Relaxed point defects in RhSBi (P213)

Each is one defect in a periodic cell, named by the atoms that it adds and removes. Nearby atoms may have rearranged, and its site needn't be the most stable one. Unless it was free, the lattice is the bulk crystal's, which may come from another functional.

One interstitial Bi atom (Bi17Rh16S16, charge +4, atomic moments summing to 0.9 μB), loosely relaxed in r2SCAN:
49
Lattice="6.1833 -6.1833 -6.1833 6.1833 6.1833 -6.1833 6.1833 -6.1833 6.1833" pbc="T T T"
Bi 13.147 -0.829 -10.03
Bi 9.986 -2.349 -8.562
S 11.568 0.694 -8.561
Bi 8.37 0.788 -7.096
S 13.082 -2.394 -6.958
Bi 14.614 -5.343 -6.772
Rh 12.202 -0.199 -6.374
Rh 9.111 -3.038 -6.11
Rh 9.076 3.195 -6.036
S 10.025 -0.899 -5.876
Bi 5.39 -4.003 -5.37
Bi 11.553 -3.944 -5.446
Bi 13.157 -7.067 -3.957
Bi 6.341 -0.978 -4.033
Bi 13.14 -0.886 -3.964
S 8.484 -3.865 -3.852
S 14.716 -3.885 -3.867
S 8.315 2.563 -3.902
Bi 9.132 -0.446 -3.566
Rh 15.548 -6.081 -3.285
Rh 9.359 -5.989 -3.253
Rh 12.542 -3.316 -3.008
Rh 6.228 2.908 -2.968
Rh 6.212 -3.334 -2.912
Rh 10.017 1.712 -2.613
S 11.672 -5.465 -2.462
Bi 3.793 -2.362 -2.275
S 5.362 0.74 -2.341
Bi 10.161 -2.702 -2.185
Bi 10.227 -8.144 -2.114
Bi 8.379 -5.385 -0.818
Bi 2.335 0.704 -0.788
S 13.091 -8.601 -0.733
S 6.852 -2.417 -0.73
S 13.078 -2.41 -0.747
Rh 12.126 -6.37 -0.29
Rh 6.04 -0.206 -0.19
Rh 12.289 -0.255 -0.107
Rh 9.165 -9.155 0.176
Rh 9.081 -3.016 0.169
S 9.9 -6.916 0.7
S 3.851 -0.807 0.73
S 10.015 -0.809 0.71
Bi 5.309 -3.973 0.83
Bi 11.519 -3.937 0.78
S 8.476 -3.906 2.318
Rh 9.342 -6.102 2.936
Rh 6.35 -3.306 3.236
S 5.768 -5.485 3.999

One interstitial Rh atom (Bi16Rh17S16, charge +1), loosely relaxed in r2SCAN:
49
Lattice="6.1833 -6.1833 -6.1833 6.1833 6.1833 -6.1833 6.1833 -6.1833 6.1833" pbc="T T T"
Bi 13.212 -0.853 -10.067
Bi 10.168 -2.209 -8.69
S 11.646 0.69 -8.517
S 13.099 -2.345 -6.957
Bi 8.487 0.844 -7.042
Rh 9.344 -2.631 -6.287
Rh 12.271 -0.128 -6.34
Rh 15.223 -2.978 -6.079
S 10.111 -0.631 -5.567
S 10.017 -6.914 -5.415
Bi 11.53 -3.844 -5.415
Rh 7.359 -3.684 -5.316
Bi 6.999 -0.929 -3.987
Bi 13.146 -6.958 -3.92
Bi 13.146 -0.79 -3.891
S 8.559 2.304 -3.864
S 14.62 -3.778 -3.798
S 8.495 -4.05 -3.444
Rh 15.598 -5.954 -3.339
Rh 9.399 0.077 -3.311
Rh 3.217 0.127 -3.217
Rh 9.446 -6.141 -3.129
Rh 12.455 -3.235 -2.964
Rh 6.345 2.912 -3.007
Rh 6.292 -3.283 -2.821
S 11.629 -5.455 -2.364
S 5.467 0.7 -2.398
Bi 10.089 -8.559 -2.282
Bi 3.875 -2.282 -2.276
Bi 10.08 -2.289 -2.29
S 13.214 -8.437 -0.901
Bi 8.406 0.773 -0.91
S 13.113 -2.353 -0.751
Bi 2.309 0.746 -0.802
Bi 8.528 -5.429 -0.722
S 6.9 -2.327 -0.719
Rh 12.258 -6.323 -0.198
Rh 6.027 -0.112 -0.155
Rh 12.269 -0.202 -0.127
Rh 9.174 -2.962 0.146
Rh 2.982 -2.95 0.139
S 9.954 -0.762 0.653
S 10.039 -6.986 0.754
Bi 5.406 -3.883 0.792
Bi 11.596 -3.916 0.764
Bi 11.106 -10.393 1.005
S 8.557 -3.829 2.357
Rh 6.339 -3.226 3.205
S 5.453 -5.444 3.826

One interstitial Rh atom (Bi16Rh17S16, charge +3), relaxed in r2SCAN:
49
Lattice="6.1833 -6.1833 -6.1833 6.1833 6.1833 -6.1833 6.1833 -6.1833 6.1833" pbc="T T T"
Bi 13.187 -0.854 -10.092
Bi 10.124 -2.225 -8.634
S 7.043 -2.37 -6.97
S 13.066 -2.319 -6.976
Bi 8.494 0.798 -7.016
S 6.918 3.806 -6.911
Rh 12.262 -0.131 -6.343
Rh 9.319 -2.724 -6.192
Rh 15.177 -2.921 -6.108
S 10.112 -0.68 -5.53
Rh 7.292 -4.002 -5.351
Bi 11.58 -3.862 -5.381
Bi 13.154 -6.952 -3.911
Bi 6.996 -0.85 -3.907
S 8.541 2.332 -3.867
S 14.594 -3.772 -3.772
S 8.619 -3.859 -3.558
Rh 15.629 -5.935 -3.332
Rh 9.405 0.139 -3.29
Rh 9.42 -6.048 -3.227
Rh 6.323 2.919 -2.996
Rh 12.525 -9.398 -2.934
Rh 6.347 -3.257 -2.872
Rh 12.463 -3.213 -2.926
S 11.629 -5.451 -2.359
S 5.471 0.722 -2.399
Bi 10.062 -8.501 -2.309
S 5.492 -5.492 -2.333
Bi 3.886 -2.295 -2.292
Bi 10.131 -2.193 -2.215
Bi 2.361 0.644 -0.901
Bi 8.399 0.804 -0.896
Bi 8.508 -5.389 -0.776
S 6.902 -2.332 -0.734
Rh 12.253 -6.419 -0.158
Rh 12.299 -0.204 -0.183
Rh 6.034 -0.139 -0.16
Rh 2.982 -2.953 0.137
Rh 9.161 -2.952 0.157
S 10.011 -6.971 0.702
S 3.867 -0.772 0.731
S 9.965 -0.737 0.658
Bi 5.415 -3.879 0.802
Bi 11.571 -3.943 0.772
Bi 10.988 -10.368 1.066
Bi 6.981 -6.964 2.279
S 8.538 -3.825 2.355
Rh 9.444 -6.061 2.888
S 5.464 -5.419 3.808

One interstitial Rh atom (Bi16Rh17S16, charge -1), loosely relaxed in r2SCAN:
49
Lattice="6.1833 -6.1833 -6.1833 6.1833 6.1833 -6.1833 6.1833 -6.1833 6.1833" pbc="T T T"
Bi 13.123 -0.777 -10.043
Rh 12.476 -3.206 -9.112
S 11.587 0.748 -8.515
Bi 10.049 -2.31 -8.365
Bi 8.252 1.243 -7.223
Bi 8.501 -5.34 -6.931
S 13.122 -2.336 -6.908
S 6.881 3.932 -6.841
Rh 8.249 -1.128 -6.511
Rh 12.245 -0.157 -6.297
Rh 15.32 -2.959 -6.034
Rh 9.478 -3.18 -5.829
S 10.037 -6.897 -5.423
S 16.193 -6.92 -5.433
Bi 11.808 -4.015 -5.31
Bi 5.349 -3.905 -5.339
S 10.174 -0.9 -5.324
Bi 5.341 2.354 -5.318
Bi 7.022 -0.825 -4
Bi 13.156 -7.026 -3.9
S 8.515 2.305 -3.857
S 8.585 -3.871 -3.765
S 14.771 -3.794 -3.821
Rh 9.368 -6.048 -3.195
Rh 15.563 -6.032 -3.233
Rh 9.432 0.1 -3.21
Rh 6.308 -3.222 -2.962
Rh 12.562 -3.258 -2.871
S 11.562 -5.441 -2.403
S 11.628 0.729 -2.357
S 5.459 0.754 -2.354
Bi 9.98 -8.508 -2.316
Bi 3.936 -2.206 -2.279
Bi 10.084 -2.318 -2.241
S 12.661 -8.487 -0.888
Bi 8.458 -5.364 -0.769
Bi 8.52 0.784 -0.81
S 6.916 -2.387 -0.747
Rh 6.139 -0.187 -0.161
Rh 11.998 -6.216 -0.143
Rh 12.244 -0.096 -0.124
Rh 9.134 -2.936 0.177
Rh 2.995 -2.846 0.158
S 9.941 -6.889 0.776
Bi 5.358 -3.915 0.756
Bi 6.986 -6.983 2.334
S 8.516 -3.811 2.412
Rh 9.369 -6.012 2.994
Rh 6.204 -3.268 3.175

One interstitial Rh atom (Bi16Rh17S16, charge +2, atomic moments summing to 0.9 μB), loosely relaxed in r2SCAN:
49
Lattice="6.1833 -6.1833 -6.1833 6.1833 6.1833 -6.1833 6.1833 -6.1833 6.1833" pbc="T T T"
Bi 13.214 -0.861 -10.069
Bi 10.152 -2.219 -8.701
S 11.653 0.681 -8.514
S 13.081 -2.337 -6.954
Bi 8.49 0.83 -7.033
S 6.924 3.838 -6.914
Rh 9.355 -2.651 -6.268
Rh 12.272 -0.121 -6.335
Rh 15.2 -2.966 -6.086
S 10.114 -0.641 -5.554
S 10.031 -6.934 -5.423
Bi 11.555 -3.857 -5.396
Rh 7.345 -3.759 -5.345
Bi 13.143 -6.956 -3.925
Bi 6.994 -0.893 -3.949
Bi 13.15 -0.792 -3.886
S 8.548 2.312 -3.863
S 14.607 -3.779 -3.791
S 8.522 -4.022 -3.465
Rh 15.606 -5.949 -3.338
Rh 9.399 0.102 -3.301
Rh 9.449 -6.124 -3.151
Rh 6.333 2.904 -2.997
Rh 12.459 -3.232 -2.941
Rh 6.298 -3.286 -2.848
S 11.633 -5.457 -2.357
S 5.465 0.701 -2.398
Bi 10.078 -8.554 -2.287
Bi 3.867 -2.281 -2.282
Bi 10.093 -2.259 -2.276
S 13.217 -8.467 -0.887
Bi 8.399 0.781 -0.905
Bi 2.341 0.72 -0.835
Bi 8.527 -5.421 -0.733
S 6.897 -2.334 -0.729
Rh 12.265 -6.358 -0.19
Rh 6.026 -0.13 -0.158
Rh 12.294 -0.174 -0.132
Rh 9.171 -2.957 0.146
Rh 2.978 -2.947 0.137
S 9.97 -0.743 0.648
S 10.028 -6.987 0.74
Bi 5.403 -3.877 0.794
Bi 11.589 -3.926 0.765
Bi 11.068 -10.367 1.034
S 8.542 -3.825 2.34
Rh 9.415 -6.052 2.937
Rh 6.341 -3.224 3.21
S 5.455 -5.432 3.828

One interstitial S atom (Bi16Rh16S17, charge +2), loosely relaxed in r2SCAN:
49
Lattice="6.1833 -6.1833 -6.1833 6.1833 6.1833 -6.1833 6.1833 -6.1833 6.1833" pbc="T T T"
Rh 12.523 -3.231 -9.127
Bi 10.145 -2.284 -8.449
Bi 8.539 0.996 -7.081
Bi 8.504 -5.311 -6.927
S 13.14 -2.326 -6.91
S 6.932 3.876 -6.887
S 7.849 -1.613 -6.639
Rh 12.29 -0.121 -6.319
Rh 15.307 -2.957 -6.027
Rh 9.384 -2.969 -5.839
S 10.037 -6.879 -5.455
S 10.153 -0.637 -5.402
Bi 5.408 2.336 -5.354
Bi 11.753 -3.939 -5.331
Bi 5.26 -4.032 -5.211
Bi 6.999 -6.972 -3.878
Bi 13.16 -7.01 -3.896
S 8.507 2.314 -3.876
S 8.603 -3.847 -3.752
S 14.74 -3.805 -3.783
Bi 6.972 -0.792 -3.817
Rh 9.413 -6.017 -3.208
Rh 15.598 -6.041 -3.247
Rh 9.416 0.147 -3.232
Rh 3.219 0.193 -3.193
Rh 6.333 -3.22 -2.926
Rh 12.539 -3.208 -2.899
Bi 9.903 -8.487 -2.368
S 11.647 -5.413 -2.36
S 11.608 0.728 -2.369
S 5.478 -5.442 -2.34
Bi 10.102 -2.278 -2.263
Bi 3.914 -2.22 -2.277
S 5.451 0.768 -2.326
S 12.293 -8.634 -0.925
Bi 8.51 -5.349 -0.776
Bi 8.511 0.792 -0.793
S 6.966 -2.331 -0.739
Rh 12.171 -6.321 -0.092
Rh 6.111 -0.141 -0.14
Rh 12.255 -0.131 -0.12
Rh 2.987 -2.879 0.155
Rh 9.175 -2.932 0.17
Bi 5.402 -3.875 0.721
S 10.026 -0.749 0.749
S 9.988 -6.869 0.8
Bi 6.998 -6.952 2.32
S 8.541 -3.792 2.428
Rh 6.187 -3.277 3.147

One interstitial S atom (Bi16Rh16S17, charge +4), loosely relaxed in r2SCAN:
49
Lattice="6.1833 -6.1833 -6.1833 6.1833 6.1833 -6.1833 6.1833 -6.1833 6.1833" pbc="T T T"
Bi 13.081 -0.962 -10.047
Bi 10.009 -2.357 -8.452
S 11.563 0.702 -8.532
Bi 8.442 0.768 -6.979
Bi 14.635 -5.423 -6.937
S 13.081 -2.391 -6.877
S 6.946 3.763 -6.861
Rh 12.243 -0.159 -6.347
Rh 15.278 -3.003 -6.006
Rh 9.098 -2.924 -5.959
Rh 9.15 3.192 -6.034
S 10.078 -0.706 -5.491
S 16.169 -6.953 -5.384
Bi 11.567 -3.923 -5.325
Bi 5.361 2.25 -5.342
S 8.242 -4.607 -4.196
Bi 13.134 -7.047 -3.871
Bi 13.166 -0.854 -3.931
Bi 6.887 -0.475 -3.9
S 14.708 -3.905 -3.799
S 8.531 2.324 -3.814
S 8.46 -2.603 -3.735
Rh 9.43 -6.186 -3.203
Rh 15.555 -6.086 -3.203
Rh 9.419 0.178 -3.181
Rh 6.351 -3.354 -2.975
Rh 12.534 -3.299 -2.904
Rh 6.246 2.858 -2.88
S 11.61 -5.496 -2.357
S 11.658 0.706 -2.362
Bi 3.888 -2.356 -2.287
Bi 10.061 -8.579 -2.235
S 5.338 0.745 -2.237
Bi 10.346 -2.106 -1.982
Bi 8.496 -5.399 -0.798
Bi 2.254 0.692 -0.845
S 13.075 -8.611 -0.746
S 6.918 -2.374 -0.701
Rh 12.17 -6.371 -0.159
Rh 6.026 -0.183 -0.112
Rh 12.201 -0.229 -0.14
Rh 9.139 -2.984 0.222
S 9.966 -6.98 0.739
S 3.831 -0.819 0.738
Bi 11.505 -10.142 0.768
Bi 5.387 -3.921 0.807
S 8.505 -3.899 2.372
Rh 9.403 -6.08 2.932
Rh 6.305 -3.3 3.249

One interstitial S atom (Bi16Rh16S17, charge +3, atomic moments summing to 0.9 μB), loosely relaxed in r2SCAN:
49
Lattice="6.1833 -6.1833 -6.1833 6.1833 6.1833 -6.1833 6.1833 -6.1833 6.1833" pbc="T T T"
Bi 13.076 -0.963 -10.051
Bi 10.023 -2.345 -8.474
S 11.583 0.692 -8.534
Bi 8.453 0.764 -6.973
Bi 14.63 -5.422 -6.937
S 13.079 -2.399 -6.874
S 6.942 3.762 -6.864
Rh 12.246 -0.163 -6.344
Rh 15.295 -3.006 -6.012
Rh 9.13 -2.934 -6.023
Rh 9.153 3.183 -6.03
S 10.073 -0.708 -5.485
S 16.168 -6.95 -5.391
Bi 11.556 -3.928 -5.335
Bi 5.366 2.24 -5.344
S 8.205 -4.615 -4.144
Bi 13.132 -7.041 -3.871
Bi 13.167 -0.853 -3.921
Bi 6.853 -0.549 -3.863
S 14.711 -3.897 -3.801
S 8.498 -2.617 -3.768
S 8.523 2.319 -3.814
Rh 9.426 -6.185 -3.189
Rh 15.555 -6.079 -3.206
Rh 9.401 0.18 -3.182
Rh 6.348 -3.311 -2.961
Rh 12.517 -3.294 -2.915
Rh 6.252 2.862 -2.886
S 11.653 0.708 -2.362
S 11.612 -5.498 -2.348
Bi 3.873 -2.344 -2.284
Bi 10.064 -8.582 -2.242
S 5.328 0.756 -2.234
Bi 10.33 -2.109 -1.995
Bi 8.494 -5.41 -0.786
Bi 2.258 0.721 -0.842
S 13.078 -8.588 -0.745
S 6.914 -2.379 -0.704
Rh 12.191 -6.367 -0.151
Rh 6.025 -0.179 -0.107
Rh 12.204 -0.217 -0.138
Rh 9.149 -2.991 0.211
S 9.975 -6.981 0.739
S 3.819 -0.814 0.737
Bi 11.521 -10.128 0.778
Bi 5.391 -3.929 0.806
S 8.512 -3.896 2.371
Rh 9.391 -6.085 2.942
Rh 6.301 -3.298 3.249

Bi in place of one Rh atom (Bi17Rh15S16, charge +2), loosely relaxed in r2SCAN:
48
Lattice="6.1833 -6.1833 -6.1833 6.1833 6.1833 -6.1833 6.1833 -6.1833 6.1833" pbc="T T T"
Bi 13.236 -0.882 -9.834
Rh 9.402 0.163 -9.402
Bi 10.064 -2.276 -8.482
Bi 8.701 -5.292 -7.07
Bi 8.495 0.784 -6.954
S 7.035 3.569 -6.98
S 13.085 -2.355 -6.906
S 6.922 -2.33 -6.908
Rh 12.263 -0.149 -6.33
Rh 9.197 -2.922 -6.041
S 10.037 -0.741 -5.46
S 15.91 -6.964 -5.367
Bi 11.585 -3.899 -5.393
Bi 5.373 2.283 -5.37
Bi 5.321 -3.673 -5.308
Bi 13.135 -6.964 -3.907
Bi 6.979 -0.783 -3.894
Bi 13.189 -0.845 -3.929
S 8.548 -3.825 -3.832
S 14.724 -3.836 -3.829
S 8.548 2.35 -3.829
Rh 9.389 0.143 -3.265
Rh 9.431 -6.03 -3.214
Rh 12.518 -9.408 -2.95
Rh 12.489 -3.274 -2.977
Rh 6.325 -3.181 -2.925
Rh 6.285 2.919 -2.921
S 11.618 -5.457 -2.358
S 5.446 0.717 -2.374
Bi 10.085 -8.474 -2.303
S 5.445 -5.445 -2.342
Bi 3.888 -2.295 -2.281
Bi 10.056 -2.307 -2.319
Bi 8.496 -5.375 -0.8
Bi 8.458 0.834 -0.837
S 6.923 -2.328 -0.743
Rh 6.064 -0.131 -0.165
Rh 12.238 -6.323 -0.14
Bi 12.243 -0.137 -0.133
Rh 9.123 -9.093 0.122
Rh 9.129 -2.959 0.124
Rh 3.011 -2.985 0.156
S 10.001 -6.911 0.705
S 3.838 -0.733 0.72
Bi 5.442 -3.896 0.766
S 8.551 -3.84 2.354
Rh 9.428 -6.067 2.901
S 5.399 -5.363 3.548

Bi in place of one Rh atom (Bi17Rh15S16, charge +4), loosely relaxed in r2SCAN:
48
Lattice="6.1833 -6.1833 -6.1833 6.1833 6.1833 -6.1833 6.1833 -6.1833 6.1833" pbc="T T T"
Rh 9.424 0.154 -9.42
Bi 10.058 -2.292 -8.479
S 11.61 0.752 -8.518
Bi 14.602 -5.318 -7.043
Bi 8.499 0.776 -6.95
S 7.082 3.557 -7.012
S 13.078 -2.353 -6.921
S 6.927 -2.302 -6.911
Rh 12.261 -0.154 -6.35
Rh 9.143 -2.93 -6.037
S 10.048 -0.764 -5.459
Bi 11.569 -3.889 -5.39
Bi 5.389 2.289 -5.377
S 15.848 -6.947 -5.343
Bi 5.338 -3.664 -5.338
Bi 13.203 -0.853 -3.959
Bi 13.099 -6.964 -3.904
Bi 7 -0.776 -3.887
S 14.734 -3.85 -3.843
S 8.542 -3.819 -3.82
S 8.55 2.356 -3.829
Bi 7.056 -7.056 -3.642
Rh 9.414 0.153 -3.264
Rh 9.44 -6.027 -3.223
Rh 12.52 -3.282 -2.977
Rh 12.522 -9.408 -2.928
Rh 6.34 -3.201 -2.925
Rh 6.289 2.917 -2.916
S 5.435 0.719 -2.382
Bi 10.084 -8.479 -2.287
S 11.616 -5.448 -2.348
Bi 3.897 -2.308 -2.282
Bi 10.076 -2.294 -2.318
Bi 2.571 0.868 -0.87
Bi 8.505 -5.357 -0.793
S 6.922 -2.324 -0.758
Rh 6.023 -0.134 -0.172
Rh 12.239 -6.325 -0.134
Bi 12.126 -0.205 -0.128
Rh 9.116 -9.082 0.131
Rh 9.143 -2.913 0.145
Rh 3.022 -2.967 0.165
S 10.01 -6.902 0.716
Bi 5.449 -3.904 0.756
S 3.846 -0.768 0.759
S 8.55 -3.845 2.358
Rh 9.417 -6.071 2.907
S 5.436 -5.353 3.524

Bi in place of one Rh atom (Bi17Rh15S16, charge +3, atomic moments summing to 0.9 μB), loosely relaxed in r2SCAN:
48
Lattice="6.1833 -6.1833 -6.1833 6.1833 6.1833 -6.1833 6.1833 -6.1833 6.1833" pbc="T T T"
Bi 10.061 -2.285 -8.48
S 11.619 0.742 -8.527
Bi 14.625 -5.334 -7.026
Bi 8.499 0.782 -6.95
S 7.062 3.558 -7.001
S 13.084 -2.355 -6.915
S 6.926 -2.311 -6.91
Rh 12.266 -0.152 -6.343
Rh 9.167 -2.926 -6.043
S 10.044 -0.752 -5.458
Bi 11.576 -3.893 -5.395
Bi 5.379 2.287 -5.374
S 15.87 -6.961 -5.348
Bi 5.334 -3.669 -5.327
Bi 13.116 -6.965 -3.901
Bi 13.203 -0.85 -3.946
Bi 6.989 -0.778 -3.889
S 8.549 -3.819 -3.827
S 14.728 -3.843 -3.832
S 8.55 2.353 -3.828
Bi 7.06 -7.06 -3.646
Rh 9.403 0.147 -3.261
Rh 9.438 -6.025 -3.223
Rh 15.588 -6.024 -3.224
Rh 12.503 -3.275 -2.981
Rh 12.516 -9.412 -2.935
Rh 6.335 -3.192 -2.925
Rh 6.287 2.919 -2.923
S 11.617 -5.449 -2.351
S 5.443 0.721 -2.375
Bi 10.082 -8.475 -2.293
Bi 3.895 -2.298 -2.283
Bi 10.066 -2.302 -2.316
Bi 2.532 0.875 -0.875
Bi 8.503 -5.368 -0.799
S 6.919 -2.324 -0.752
Rh 6.045 -0.131 -0.167
Rh 12.241 -6.322 -0.137
Bi 12.167 -0.184 -0.133
Rh 9.122 -9.087 0.131
Rh 9.134 -2.941 0.134
Rh 3.017 -2.974 0.162
S 10.009 -6.904 0.711
S 3.844 -0.749 0.737
Bi 5.446 -3.902 0.756
S 8.55 -3.842 2.358
Rh 9.427 -6.064 2.906
S 5.42 -5.359 3.531

Bi in place of one Rh atom (Bi17Rh15S16, charge +1, atomic moments summing to 0.9 μB), loosely relaxed in r2SCAN:
48
Lattice="6.1833 -6.1833 -6.1833 6.1833 6.1833 -6.1833 6.1833 -6.1833 6.1833" pbc="T T T"
Bi 13.223 -0.865 -9.888
Rh 12.476 -3.253 -9.11
Bi 10.068 -2.267 -8.473
Bi 8.647 -5.31 -7.046
Bi 14.641 -5.348 -7.007
S 7.068 3.514 -6.98
S 6.928 -2.339 -6.909
S 13.095 -2.349 -6.911
Bi 8.494 0.776 -6.935
Rh 12.278 -0.147 -6.333
Rh 9.199 -2.932 -6.044
Bi 11.589 -3.888 -5.4
S 10.042 -0.744 -5.445
Bi 5.373 2.273 -5.364
S 15.87 -6.964 -5.326
Bi 5.342 -3.723 -5.322
Bi 13.13 -6.944 -3.903
Bi 6.98 -0.79 -3.889
S 8.557 -3.821 -3.827
S 14.725 -3.826 -3.82
S 8.55 2.352 -3.822
Rh 9.387 0.147 -3.257
Rh 9.424 -6.038 -3.21
Rh 15.545 -6.011 -3.189
Rh 12.526 -9.382 -2.977
Rh 12.495 -3.264 -2.982
Rh 6.318 -3.185 -2.933
S 5.451 -5.439 -2.358
S 11.614 -5.438 -2.354
S 5.449 0.727 -2.372
Bi 10.091 -8.471 -2.297
Bi 3.894 -2.288 -2.279
Bi 10.067 -2.295 -2.303
Bi 8.502 -5.376 -0.801
S 6.93 -2.32 -0.755
Bi 12.166 -0.22 -0.207
Rh 6.059 -0.12 -0.167
Rh 12.238 -6.326 -0.132
Rh 9.14 -9.098 0.134
Rh 9.131 -2.967 0.134
Rh 3.03 -2.996 0.164
S 10.003 -6.914 0.711
S 3.837 -0.738 0.722
Bi 5.456 -3.891 0.758
Bi 7.016 -7.016 2.254
S 8.556 -3.83 2.357
Rh 9.433 -6.049 2.918
S 5.404 -5.325 3.5

Bi in place of one Rh atom (Bi17Rh15S16, charge +5, atomic moments summing to 0.9 μB), loosely relaxed in r2SCAN:
48
Lattice="6.1833 -6.1833 -6.1833 6.1833 6.1833 -6.1833 6.1833 -6.1833 6.1833" pbc="T T T"
Rh 9.432 0.159 -9.427
Bi 10.059 -2.296 -8.478
S 11.597 0.761 -8.505
Bi 8.499 0.766 -6.952
S 7.073 3.539 -6.988
S 13.087 -2.361 -6.925
S 6.937 -2.308 -6.926
Rh 12.266 -0.161 -6.356
Rh 9.146 -2.929 -6.03
S 10.05 -0.773 -5.463
Bi 11.573 -3.884 -5.377
Bi 5.368 2.267 -5.365
S 15.857 -6.961 -5.339
Bi 5.35 -3.641 -5.327
Bi 13.211 -0.855 -3.961
Bi 13.1 -6.962 -3.902
Bi 7.006 -0.771 -3.885
S 8.541 -3.813 -3.818
S 14.729 -3.845 -3.843
S 8.547 2.357 -3.83
Bi 7.059 -7.036 -3.617
Rh 9.43 0.167 -3.277
Rh 9.437 -6.015 -3.231
Rh 12.526 -3.276 -2.953
Rh 12.516 -9.409 -2.924
Rh 6.339 -3.207 -2.921
Rh 6.298 2.919 -2.926
S 5.437 0.722 -2.379
Bi 10.08 -8.469 -2.289
S 11.615 -5.446 -2.343
Bi 3.89 -2.299 -2.28
Bi 10.071 -2.296 -2.313
Bi 2.582 0.863 -0.873
Bi 8.42 0.855 -0.864
Bi 8.51 -5.36 -0.794
S 6.917 -2.321 -0.76
Bi 12.114 -0.216 -0.185
Rh 6.036 -0.125 -0.168
Rh 12.239 -6.34 -0.134
Rh 9.113 -9.096 0.131
Rh 3.004 -2.953 0.168
Rh 9.124 -2.918 0.152
S 10.011 -6.917 0.715
Bi 5.441 -3.902 0.744
S 3.86 -0.766 0.761
S 8.543 -3.848 2.36
Rh 9.425 -6.067 2.899
S 5.425 -5.332 3.51

Bi in place of one S atom (Bi17Rh16S15, charge -1), loosely relaxed in r2SCAN:
48
Lattice="6.1833 -6.1833 -6.1833 6.1833 6.1833 -6.1833 6.1833 -6.1833 6.1833" pbc="T T T"
Bi 13.16 -0.83 -10.086
Bi 10.082 -2.292 -8.583
S 11.601 0.726 -8.559
Bi 8.476 0.785 -7.002
S 13.102 -2.358 -6.948
S 6.916 3.823 -6.916
Rh 12.237 -0.135 -6.345
Rh 9.173 -2.919 -6.203
Rh 9.124 3.222 -6.056
Rh 15.32 -2.993 -6.044
S 9.994 -0.755 -5.49
Bi 11.574 -3.881 -5.436
Bi 13.135 -7.006 -3.896
Bi 8.478 -3.872 -3.879
Bi 6.932 -0.808 -3.877
Bi 13.128 -0.803 -3.916
S 14.684 -3.853 -3.832
S 8.529 2.31 -3.84
Rh 15.559 -6.058 -3.265
Rh 9.437 -6.193 -3.214
Rh 9.38 0.129 -3.224
Rh 12.487 -3.228 -2.978
Rh 6.306 2.944 -2.993
Rh 6.147 -3.215 -2.921
S 11.624 -5.466 -2.382
S 5.417 0.737 -2.373
S 11.618 0.735 -2.376
Bi 10.054 -8.57 -2.275
Bi 3.782 -2.275 -2.296
Bi 10.123 -2.24 -2.234
S 13.081 -8.55 -0.755
Bi 8.507 -5.424 -0.799
Bi 2.281 0.801 -0.84
Bi 8.468 0.774 -0.799
S 6.887 -2.365 -0.739
Rh 12.25 -6.343 -0.15
Rh 6.047 -0.151 -0.139
Rh 12.242 -0.145 -0.144
Rh 9.171 -2.972 0.144
S 9.999 -6.961 0.732
S 3.814 -0.762 0.716
S 9.998 -0.749 0.732
Bi 11.536 -10.095 0.796
Bi 5.375 -3.899 0.783
Bi 11.579 -3.916 0.777
S 8.528 -3.845 2.325
Rh 9.345 -6.059 2.933
Rh 6.28 -3.257 3.225

Rh in place of one S atom (Bi16Rh17S15, charge +1, atomic moments summing to 1.9 μB), loosely relaxed in r2SCAN:
48
Lattice="6.1833 -6.1833 -6.1833 6.1833 6.1833 -6.1833 6.1833 -6.1833 6.1833" pbc="T T T"
Bi 10.077 -2.277 -8.549
S 11.61 0.747 -8.534
Bi 8.495 -5.363 -6.956
Bi 8.472 0.803 -7.006
S 13.098 -2.359 -6.924
Rh 12.238 -0.149 -6.338
Rh 9.19 -2.851 -6.086
Rh 15.323 -2.963 -6.041
Rh 9.126 3.213 -6.033
S 10.029 -0.707 -5.502
Bi 5.403 -3.879 -5.375
Bi 11.566 -3.9 -5.396
Rh 8.276 -4.117 -4.087
Bi 6.992 -6.97 -3.882
Bi 13.17 -7.011 -3.908
Bi 6.963 -0.817 -3.903
Bi 13.133 -0.817 -3.89
S 14.703 -3.823 -3.831
S 8.508 2.328 -3.832
Rh 15.584 -6.043 -3.265
Rh 9.381 0.12 -3.257
Rh 9.503 -6.108 -3.216
Rh 12.45 -3.269 -2.969
Rh 6.306 2.934 -2.959
Rh 6.232 -3.2 -2.863
Bi 9.894 -2.462 -2.485
S 5.44 0.749 -2.373
S 11.602 0.705 -2.358
Bi 10.08 -8.557 -2.288
S 11.652 -5.512 -2.345
Bi 3.8 -2.278 -2.272
Bi 8.478 -5.394 -0.817
Bi 8.481 0.779 -0.816
S 13.104 -8.519 -0.745
S 13.071 -2.351 -0.735
S 6.854 -2.34 -0.719
Rh 12.238 -6.333 -0.155
Rh 6.05 -0.147 -0.146
Rh 12.254 -0.125 -0.135
Rh 9.118 -2.97 0.113
S 9.998 -6.935 0.73
S 3.838 -0.761 0.726
S 10.01 -0.755 0.689
Bi 5.376 -3.91 0.808
Bi 11.557 -3.894 0.772
S 8.538 -3.838 2.34
Rh 9.385 -6.034 2.945
Rh 6.323 -3.264 3.229
